Relaxed structures: Tl(0001) on TiAl-ended Ti3AlN(111) (antiperovskite structure)

The metal film is strained to fit the substrate, and the learned potential PET-MAD placed it. DFT then relaxed the substrate's upper half and the film's two nearest planes, with the rest of the film rigid.

The strained film alone (44 Tl atoms), relaxed in r2SCAN+rVV10:
44
Lattice="5.8049 0 0 0 20.1088 0 0 0 30.0042" pbc="T T F"
Tl 4.67 1.133 16.076
Tl 1.451 3.046 16.096
Tl 4.121 4.793 16.063
Tl 0.923 6.666 16.086
Tl 3.544 8.485 16.093
Tl 0.357 10.326 16.083
Tl 3.021 12.159 16.093
Tl 5.685 13.943 16.095
Tl 2.414 15.855 16.078
Tl 5.101 17.613 16.096
Tl 1.984 19.474 16.101
Tl 1.261 1.136 18.839
Tl 3.914 2.942 18.834
Tl 3.379 6.606 18.839
Tl 0.217 8.434 18.846
Tl 2.853 10.251 18.838
Tl 2.314 13.929 18.839
Tl 4.958 15.738 18.829
Tl 1.792 17.587 18.838
Tl 0.742 4.782 18.862
Tl 5.479 12.091 18.859
Tl 4.426 19.394 18.858
Tl 4.913 1.351 21.475
Tl 1.747 3.179 21.475
Tl 4.386 5.007 21.475
Tl 1.219 6.835 21.475
Tl 3.858 8.663 21.475
Tl 0.692 10.491 21.475
Tl 3.33 12.319 21.475
Tl 0.164 14.147 21.475
Tl 2.802 15.975 21.475
Tl 5.441 17.803 21.475
Tl 2.275 19.631 21.475
Tl 1.043 1.351 24.233
Tl 3.682 3.179 24.233
Tl 0.516 5.007 24.233
Tl 3.154 6.835 24.233
Tl 5.793 8.663 24.233
Tl 2.627 10.491 24.233
Tl 5.265 12.319 24.233
Tl 2.099 14.147 24.233
Tl 4.737 15.975 24.233
Tl 1.571 17.803 24.233
Tl 4.21 19.631 24.233

The substrate's slab alone (16 Al, 16 N and 48 Ti atoms), relaxed in r2SCAN+rVV10:
80
Lattice="5.8049 0 0 0 20.1088 0 0 0 30.0042" pbc="T T F"
N 2.899 1.68 5.5
N 5.802 6.707 5.5
N 2.899 11.734 5.5
N 5.802 16.761 5.5
Ti 1.419 0.824 6.322
Ti 4.38 0.824 6.323
Ti 2.9 3.389 6.321
Ti 1.477 5.852 6.323
Ti 4.322 5.851 6.322
Ti 5.803 8.417 6.321
Ti 1.419 10.878 6.322
Ti 4.38 10.879 6.323
Ti 2.9 13.444 6.321
Ti 1.477 15.906 6.323
Ti 4.322 15.906 6.322
Ti 5.803 18.471 6.321
Al 5.803 3.354 6.433
Al 2.901 8.381 6.433
Al 5.803 13.408 6.433
Al 2.901 18.436 6.433
N 5.803 0.002 7.55
N 2.901 5.029 7.55
N 5.803 10.056 7.55
N 2.901 15.083 7.55
Ti 0 1.676 8.767
Al 2.902 1.676 8.767
Ti 1.451 4.189 8.767
Ti 4.354 4.189 8.767
Al 0 6.703 8.767
Ti 2.902 6.703 8.767
Ti 1.451 9.216 8.767
Ti 4.354 9.216 8.767
Ti 0 11.73 8.767
Al 2.902 11.73 8.767
Ti 1.451 14.244 8.767
Ti 4.354 14.244 8.767
Al 0 16.757 8.767
Ti 2.902 16.757 8.767
Ti 1.451 19.271 8.767
Ti 4.354 19.271 8.767
N 0 3.351 9.952
N 2.902 8.379 9.952
N 0 13.406 9.952
N 2.902 18.433 9.952
Ti 1.446 2.518 11.135
Ti 4.357 2.518 11.135
Ti 5.804 5.023 11.134
Ti 1.455 7.545 11.135
Ti 4.348 7.545 11.135
Ti 2.902 10.05 11.134
Ti 1.446 12.572 11.135
Ti 4.357 12.572 11.135
Ti 5.804 15.077 11.134
Ti 1.455 17.6 11.135
Ti 4.348 17.599 11.135
Ti 2.902 20.104 11.134
Al 5.803 0.001 11.184
Al 2.901 5.029 11.184
Al 5.803 10.056 11.184
Al 2.901 15.083 11.184
N 2.901 1.677 12.323
N 5.803 6.704 12.323
N 2.901 11.731 12.323
N 5.803 16.759 12.323
Ti 1.447 0.841 13.438
Ti 4.351 0.841 13.44
Ti 2.899 3.357 13.435
Ti 1.448 5.869 13.44
Ti 4.349 5.869 13.438
Ti 5.801 8.384 13.435
Ti 1.447 10.896 13.438
Ti 4.351 10.896 13.44
Ti 2.899 13.411 13.435
Ti 1.448 15.923 13.44
Ti 4.349 15.923 13.438
Ti 5.801 18.438 13.435
Al 5.802 3.356 13.659
Al 2.9 8.383 13.659
Al 5.802 13.41 13.659
Al 2.9 18.437 13.659

The strained film alone (44 Tl atoms), relaxed in r2SCAN+rVV10:
44
Lattice="5.8049 0 0 0 20.1088 0 0 0 30.0042" pbc="T T F"
Tl 4.508 1.388 16.026
Tl 1.342 3.216 16.026
Tl 3.98 5.044 16.026
Tl 0.814 6.872 16.026
Tl 3.453 8.7 16.026
Tl 0.287 10.528 16.026
Tl 2.925 12.356 16.026
Tl 5.564 14.184 16.026
Tl 2.397 16.012 16.026
Tl 5.036 17.84 16.026
Tl 1.87 19.669 16.026
Tl 0.928 1.225 18.746
Tl 3.566 3.054 18.746
Tl 0.4 4.882 18.746
Tl 3.038 6.71 18.746
Tl 5.677 8.538 18.746
Tl 2.511 10.366 18.746
Tl 5.149 12.194 18.746
Tl 1.983 14.022 18.746
Tl 4.622 15.85 18.746
Tl 1.455 17.678 18.746
Tl 4.094 19.506 18.746
Tl 4.557 1.443 21.364
Tl 1.391 3.271 21.364
Tl 4.03 5.099 21.364
Tl 0.863 6.927 21.364
Tl 3.502 8.755 21.364
Tl 0.336 10.583 21.364
Tl 2.974 12.411 21.364
Tl 5.613 14.239 21.364
Tl 2.446 16.067 21.364
Tl 5.085 17.895 21.364
Tl 1.919 19.724 21.364
Tl 0.687 1.443 24.122
Tl 3.326 3.271 24.122
Tl 0.16 5.099 24.122
Tl 2.798 6.927 24.122
Tl 5.437 8.755 24.122
Tl 2.271 10.583 24.122
Tl 4.909 12.411 24.122
Tl 1.743 14.239 24.122
Tl 4.381 16.067 24.122
Tl 1.215 17.895 24.122
Tl 3.854 19.724 24.122
